Relaxed structures from a DFT study of CF4 adsorbed on hydroxylated monoclinic HfO2(-111), with 2.3 terminal OH and 2.3 bridging OH per nm²

They can include metastable forms and reference structures, such as a clean host or a free molecule. Learned potentials proposed many of the starting structures, and made any amorphous part.

A slab (CF4H12Hf36O78), relaxed in r2SCAN+rVV10 with the first 45 atoms held:
131
Lattice="11.8704 0 0 -4.9449 11.0328 0 0 0 28" pbc="T T F"
H 5.751 0.775 5.004
H 0.148 4.439 5
H 6.411 8.122 5.001
O 6.536 0.742 5.556
O 0.933 4.409 5.553
O 7.196 8.091 5.554
H 7.313 2.317 5.789
H 1.708 5.995 5.787
H -3.897 9.674 5.787
O 7.827 3.063 6.194
O 2.221 6.74 6.193
O -3.384 10.418 6.194
O 10.59 0.437 6.717
O 4.985 4.115 6.717
O -0.62 7.793 6.717
O 4.18 0.523 6.891
O -1.425 4.201 6.891
O 4.84 7.878 6.891
O 1.743 1.992 7.309
Hf 9.5 2.307 7.263
O 8.008 5.67 7.308
Hf 3.895 5.984 7.263
O 2.403 9.348 7.307
Hf -1.71 9.662 7.263
Hf 6.26 0.164 7.485
O 8.253 0.694 7.528
Hf 3.756 2.563 7.468
Hf 0.655 3.841 7.484
O 2.648 4.372 7.528
Hf -1.849 6.241 7.467
Hf 6.92 7.519 7.484
O -2.957 8.05 7.527
Hf 4.416 9.918 7.467
Hf 0.508 0.409 7.787
Hf 6.774 4.087 7.787
Hf 1.168 7.764 7.787
O 5.817 2.115 8.188
O 0.213 5.793 8.187
O 6.478 9.47 8.187
O -0.555 2.245 8.378
O 5.71 5.923 8.378
O 0.104 9.6 8.378
O 8.502 3.201 8.729
O 2.897 6.879 8.728
O -2.708 10.556 8.728
O 3.698 2.767 9.435
O -1.906 6.446 9.436
O 4.36 10.122 9.434
O 6.613 0.147 9.785
O 1.007 3.826 9.788
O 7.275 7.503 9.789
O 0.206 0.299 9.939
O 6.47 3.977 9.938
O 0.866 7.654 9.94
Hf 5.49 1.977 10.296
Hf -0.117 5.657 10.3
Hf 6.152 9.332 10.296
Hf -0.267 2.277 10.547
Hf 5.998 5.955 10.545
Hf 0.393 9.632 10.547
O 4.224 0.413 10.617
O -1.381 4.09 10.618
O 4.885 7.769 10.615
O 9.626 1.68 10.678
O 4.02 5.359 10.677
O -1.583 9.036 10.681
Hf 8.511 3.493 10.753
Hf 2.906 7.172 10.752
Hf -2.699 10.851 10.752
Hf 8.361 0.118 10.986
Hf 2.754 3.797 10.987
Hf -2.846 7.472 10.992
O 1.769 1.795 11.356
O 8.035 5.47 11.357
O 2.432 9.149 11.357
O 7.235 1.949 11.502
O 1.63 5.628 11.507
O -3.973 9.307 11.505
O 4.549 3.007 11.847
O 5.212 10.361 11.848
O -1.055 6.677 11.857
O -0.279 2.541 12.58
O 5.984 6.217 12.575
O 0.386 9.897 12.576
O 8.803 3.514 12.92
O 3.203 7.202 12.922
O -2.407 10.883 12.921
O 2.424 3.66 13.086
O -3.181 7.338 13.088
O 3.088 11.016 13.085
Hf 1.472 1.682 13.512
Hf 7.731 5.355 13.507
Hf 2.132 9.037 13.511
O 5.597 1.393 13.742
O 6.257 8.748 13.746
Hf 7.591 1.925 13.806
Hf 4.495 3.211 13.81
O -0.009 5.071 13.773
Hf 1.986 5.606 13.807
Hf -1.115 6.89 13.83
Hf -3.618 9.284 13.804
Hf 5.155 10.566 13.812
O 0.243 0.096 14.004
Hf -1.261 3.464 14.043
O 6.507 3.771 14.004
Hf 5.008 7.146 14.038
O 0.905 7.453 13.987
Hf -0.598 10.824 14.035
O 9.666 1.567 14.415
O 4.063 5.244 14.404
O -1.547 8.931 14.4
O 3.264 1.665 14.574
O -2.359 5.332 14.557
O 3.924 9.02 14.575
O 0.426 2.707 15.101
O 6.685 6.389 15.1
O 1.078 10.067 15.1
H 0.941 3.451 15.506
H 7.202 7.137 15.5
H 1.593 10.816 15.502
O 7.305 1.338 15.734
O 1.731 5.028 15.746
O 7.971 8.689 15.732
H 8.096 1.294 16.278
H 2.547 4.971 16.25
H -3.11 8.65 16.278
F -0.651 6.738 16.387
F -0.975 4.656 16.972
C -1.109 5.914 17.35
F -2.38 6.188 17.566
F -0.406 6.127 18.44

A slab (CF4H12Hf36O78), relaxed in r2SCAN+rVV10 with the first 45 atoms held:
131
Lattice="11.8704 0 0 -4.9449 11.0328 0 0 0 28" pbc="T T F"
H 5.751 0.775 5.004
H 0.148 4.439 5
H 6.411 8.122 5.001
O 6.536 0.742 5.556
O 0.933 4.409 5.553
O 7.196 8.091 5.554
H 7.313 2.317 5.789
H 1.708 5.995 5.787
H -3.897 9.674 5.787
O 7.827 3.063 6.194
O 2.221 6.74 6.193
O -3.384 10.418 6.194
O 10.59 0.437 6.717
O 4.985 4.115 6.717
O -0.62 7.793 6.717
O 4.18 0.523 6.891
O -1.425 4.201 6.891
O 4.84 7.878 6.891
O 1.743 1.992 7.309
Hf 9.5 2.307 7.263
O 8.008 5.67 7.308
Hf 3.895 5.984 7.263
O 2.403 9.348 7.307
Hf -1.71 9.662 7.263
Hf 6.26 0.164 7.485
O 8.253 0.694 7.528
Hf 3.756 2.563 7.468
Hf 0.655 3.841 7.484
O 2.648 4.372 7.528
Hf -1.849 6.241 7.467
Hf 6.92 7.519 7.484
O -2.957 8.05 7.527
Hf 4.416 9.918 7.467
Hf 0.508 0.409 7.787
Hf 6.774 4.087 7.787
Hf 1.168 7.764 7.787
O 5.817 2.115 8.188
O 0.213 5.793 8.187
O 6.478 9.47 8.187
O -0.555 2.245 8.378
O 5.71 5.923 8.378
O 0.104 9.6 8.378
O 8.502 3.201 8.729
O 2.897 6.879 8.728
O -2.708 10.556 8.728
O 3.713 2.78 9.443
O -1.897 6.464 9.427
O 4.354 10.132 9.436
O 6.628 0.169 9.807
O 1.017 3.818 9.799
O 7.271 7.518 9.774
O 0.201 0.307 9.947
O 0.866 7.657 9.938
O 6.467 3.967 9.951
Hf 5.496 1.98 10.3
Hf -0.108 5.651 10.289
Hf 6.149 9.335 10.287
Hf 5.996 5.962 10.536
Hf 0.394 9.644 10.541
O 4.22 0.416 10.567
Hf -0.283 2.287 10.596
O -1.386 4.094 10.557
O 4.875 7.761 10.59
O 9.611 1.68 10.696
Hf 8.52 3.515 10.738
O 4.027 5.335 10.71
O -1.569 9.05 10.704
Hf 2.905 7.155 10.754
Hf -2.703 10.864 10.757
Hf 8.366 0.111 11.017
Hf 2.748 3.779 11.004
Hf -2.846 7.491 10.964
O 8.034 5.505 11.312
O 1.758 1.797 11.374
O 2.422 9.132 11.354
O 1.621 5.619 11.511
O -3.974 9.318 11.493
O 7.242 1.962 11.582
O -1.051 6.671 11.835
O 5.185 10.312 11.846
O 4.534 2.9 11.896
O -0.286 2.595 12.618
O 6 6.259 12.557
O 0.43 10.027 12.571
O 8.868 3.607 12.838
O 3.19 7.178 12.919
O -2.376 10.888 12.919
O 2.428 3.67 13.102
O -3.157 7.374 13.053
O 3.04 10.985 13.128
Hf 1.43 1.704 13.518
Hf 7.758 5.404 13.461
Hf 2.159 9.033 13.488
Hf 7.691 2.027 13.75
Hf 4.514 3.224 13.842
O 6.505 3.823 13.832
O -0.041 5.071 13.824
Hf 1.956 5.587 13.825
Hf -1.104 6.9 13.792
O 6.287 8.711 13.766
Hf -3.601 9.294 13.805
Hf 5.163 10.508 13.811
O 0.26 0.077 13.977
Hf 5.009 7.123 14.04
O 0.903 7.458 14.01
O 5.744 1.438 14.147
O 9.711 1.447 14.143
Hf -0.583 10.856 14.051
Hf -1.374 3.475 14.187
O 4.072 5.228 14.427
O -1.516 8.966 14.434
O 3.272 1.666 14.548
O -2.359 5.447 14.57
O 3.918 8.951 14.573
O 0.383 2.692 15.145
O 6.694 6.358 15.099
O 1.022 9.934 15.148
O 8.625 3.063 15.443
H 7.214 7.109 15.491
H 0.897 3.428 15.557
O -3.869 8.667 15.728
H 0.727 9.177 15.668
O 1.725 5.044 15.77
H 8.192 3.814 15.864
H 2.54 4.992 16.276
H -3.067 8.622 16.255
F 5.551 10.648 16.364
F 8.424 0.168 16.719
C 9.619 0.093 17.272
F 10.022 1.276 17.669
F 4.642 10.289 18.292

A slab (CF4H12Hf36O78), relaxed in r2SCAN+rVV10 with the first 45 atoms held:
131
Lattice="11.8704 0 0 -4.9449 11.0328 0 0 0 28" pbc="T T F"
H 5.751 0.775 5.004
H 0.148 4.439 5
H 6.411 8.122 5.001
O 6.536 0.742 5.556
O 0.933 4.409 5.553
O 7.196 8.091 5.554
H 7.313 2.317 5.789
H 1.708 5.995 5.787
H -3.897 9.674 5.787
O 7.827 3.063 6.194
O 2.221 6.74 6.193
O -3.384 10.418 6.194
O 10.59 0.437 6.717
O 4.985 4.115 6.717
O -0.62 7.793 6.717
O 4.18 0.523 6.891
O -1.425 4.201 6.891
O 4.84 7.878 6.891
O 1.743 1.992 7.309
Hf 9.5 2.307 7.263
O 8.008 5.67 7.308
Hf 3.895 5.984 7.263
O 2.403 9.348 7.307
Hf -1.71 9.662 7.263
Hf 6.26 0.164 7.485
O 8.253 0.694 7.528
Hf 3.756 2.563 7.468
Hf 0.655 3.841 7.484
O 2.648 4.372 7.528
Hf -1.849 6.241 7.467
Hf 6.92 7.519 7.484
O -2.957 8.05 7.527
Hf 4.416 9.918 7.467
Hf 0.508 0.409 7.787
Hf 6.774 4.087 7.787
Hf 1.168 7.764 7.787
O 5.817 2.115 8.188
O 0.213 5.793 8.187
O 6.478 9.47 8.187
O -0.555 2.245 8.378
O 5.71 5.923 8.378
O 0.104 9.6 8.378
O 8.502 3.201 8.729
O 2.897 6.879 8.728
O -2.708 10.556 8.728
O 3.697 2.766 9.435
O -1.906 6.443 9.435
O 4.359 10.12 9.434
O 6.613 0.146 9.786
O 1.008 3.825 9.788
O 7.273 7.503 9.788
O 0.205 0.298 9.938
O 6.47 3.979 9.939
O 0.866 7.654 9.938
Hf 5.491 1.977 10.296
Hf -0.114 5.655 10.296
Hf 6.152 9.331 10.295
Hf -0.267 2.276 10.547
Hf 0.392 9.631 10.545
O 4.225 0.412 10.619
O -1.379 4.091 10.62
Hf 5.997 5.955 10.555
O 4.885 7.768 10.617
O 9.626 1.682 10.676
O 4.021 5.358 10.68
O -1.586 9.036 10.676
Hf 8.511 3.496 10.752
Hf 2.909 7.172 10.753
Hf -2.7 10.849 10.753
Hf 8.361 0.12 10.983
Hf 2.755 3.795 10.986
Hf -2.85 7.474 10.988
O 1.77 1.791 11.356
O 8.034 5.472 11.357
O 2.43 9.147 11.356
O 7.236 1.953 11.5
O 1.633 5.63 11.505
O -3.976 9.305 11.507
O 4.55 3.006 11.845
O -1.053 6.684 11.848
O 5.213 10.362 11.845
O -0.279 2.532 12.578
O 5.984 6.22 12.589
O 0.378 9.887 12.576
O 8.806 3.521 12.921
O 3.205 7.201 12.932
O -2.408 10.876 12.924
O 2.421 3.653 13.082
O -3.177 7.337 13.085
O 3.084 11.02 13.075
Hf 1.471 1.679 13.513
Hf 7.737 5.357 13.511
Hf 2.129 9.037 13.507
O 5.597 1.387 13.739
O -0.006 5.069 13.745
Hf 7.59 1.926 13.803
Hf 4.495 3.208 13.808
Hf 1.99 5.601 13.803
Hf -1.108 6.888 13.811
O 6.253 8.745 13.761
Hf -3.621 9.278 13.812
Hf 5.155 10.572 13.806
O 0.243 0.093 14.007
Hf -1.258 3.467 14.037
O 6.509 3.768 14.001
O 0.905 7.448 14.007
Hf -0.599 10.821 14.037
Hf 5.006 7.144 14.068
O 9.664 1.568 14.409
O 4.061 5.228 14.395
O -1.546 8.921 14.411
O 3.264 1.661 14.575
O -2.338 5.339 14.571
O 3.918 9.039 14.559
O 0.42 2.712 15.101
O 6.709 6.378 15.094
O 1.079 10.069 15.098
H 0.936 3.461 15.5
H 7.217 7.125 15.507
H 1.595 10.822 15.494
O 7.307 1.328 15.73
O 1.715 5.015 15.735
O 7.968 8.691 15.742
H 8.099 1.288 16.272
H 2.52 4.942 16.256
H -3.109 8.654 16.284
F 4.463 7.197 16.666
F 2.481 8.041 16.951
C 3.694 7.992 17.45
F 4.231 9.191 17.501
F 3.669 7.457 18.655

A slab (CF4H12Hf36O78), relaxed in r2SCAN+rVV10 with the first 45 atoms held:
131
Lattice="11.8704 0 0 -4.9449 11.0328 0 0 0 28" pbc="T T F"
H 5.751 0.775 5.004
H 0.148 4.439 5
H 6.411 8.122 5.001
O 6.536 0.742 5.556
O 0.933 4.409 5.553
O 7.196 8.091 5.554
H 7.313 2.317 5.789
H 1.708 5.995 5.787
H -3.897 9.674 5.787
O 7.827 3.063 6.194
O 2.221 6.74 6.193
O -3.384 10.418 6.194
O 10.59 0.437 6.717
O 4.985 4.115 6.717
O -0.62 7.793 6.717
O 4.18 0.523 6.891
O -1.425 4.201 6.891
O 4.84 7.878 6.891
O 1.743 1.992 7.309
Hf 9.5 2.307 7.263
O 8.008 5.67 7.308
Hf 3.895 5.984 7.263
O 2.403 9.348 7.307
Hf -1.71 9.662 7.263
Hf 6.26 0.164 7.485
O 8.253 0.694 7.528
Hf 3.756 2.563 7.468
Hf 0.655 3.841 7.484
O 2.648 4.372 7.528
Hf -1.849 6.241 7.467
Hf 6.92 7.519 7.484
O -2.957 8.05 7.527
Hf 4.416 9.918 7.467
Hf 0.508 0.409 7.787
Hf 6.774 4.087 7.787
Hf 1.168 7.764 7.787
O 5.817 2.115 8.188
O 0.213 5.793 8.187
O 6.478 9.47 8.187
O -0.555 2.245 8.378
O 5.71 5.923 8.378
O 0.104 9.6 8.378
O 8.502 3.201 8.729
O 2.897 6.879 8.728
O -2.708 10.556 8.728
O 3.699 2.768 9.437
O -1.905 6.445 9.434
O 4.358 10.122 9.434
O 6.612 0.149 9.788
O 1.01 3.826 9.789
O 7.274 7.502 9.786
O 0.205 0.299 9.938
O 6.471 3.977 9.94
O 0.866 7.655 9.939
Hf 5.489 1.979 10.301
Hf -0.113 5.654 10.296
Hf 6.151 9.332 10.295
Hf -0.267 2.277 10.545
Hf 5.999 5.954 10.547
Hf 0.393 9.633 10.547
O 4.224 0.412 10.618
O -1.381 4.091 10.615
O 4.885 7.768 10.617
O 9.625 1.682 10.677
O 4.022 5.359 10.681
O -1.584 9.036 10.678
Hf 8.511 3.495 10.753
Hf 2.906 7.173 10.752
Hf -2.699 10.848 10.752
Hf 8.36 0.119 10.986
Hf 2.759 3.795 10.992
Hf -2.849 7.473 10.986
O 1.77 1.792 11.357
O 8.037 5.472 11.357
O 2.429 9.15 11.356
O 7.236 1.95 11.507
O 1.632 5.629 11.505
O -3.975 9.304 11.502
O -1.054 6.683 11.848
O 5.21 10.362 11.847
O 4.55 2.999 11.858
O -0.28 2.54 12.575
O 5.991 6.22 12.576
O 0.382 9.896 12.58
O 8.808 3.524 12.923
O 3.198 7.206 12.921
O -2.407 10.87 12.92
O 2.424 3.661 13.088
O -3.177 7.338 13.085
O 3.084 11.015 13.085
Hf 1.466 1.677 13.507
Hf 7.738 5.359 13.511
Hf 2.133 9.037 13.512
O -0.009 5.071 13.746
O 6.257 8.748 13.742
O 5.596 1.394 13.773
Hf 7.591 1.929 13.807
Hf 4.491 3.213 13.83
Hf 1.987 5.606 13.804
Hf -1.11 6.889 13.812
Hf -3.619 9.28 13.806
Hf 5.155 10.566 13.81
O 0.242 0.093 14.004
Hf -1.257 3.468 14.038
O 6.511 3.775 13.987
Hf 5.007 7.146 14.035
O 0.903 7.452 14.004
Hf -0.6 10.82 14.043
O 9.668 1.567 14.404
O 4.059 5.253 14.4
O -1.544 8.923 14.415
O 3.246 1.654 14.557
O -2.341 5.342 14.575
O 3.925 9.02 14.574
O 0.42 2.711 15.1
O 6.683 6.389 15.101
O 1.086 10.062 15.101
H 0.937 3.459 15.5
H 7.198 7.138 15.502
H 1.602 10.806 15.506
O 7.337 1.351 15.746
O 1.707 5.011 15.732
O 7.966 8.693 15.734
H 8.152 1.293 16.251
H 2.497 4.974 16.277
H -3.115 8.65 16.278
F 4.955 3.061 16.387
F 4.637 0.977 16.969
C 4.502 2.234 17.35
F 3.231 2.505 17.571
F 5.208 2.447 18.438
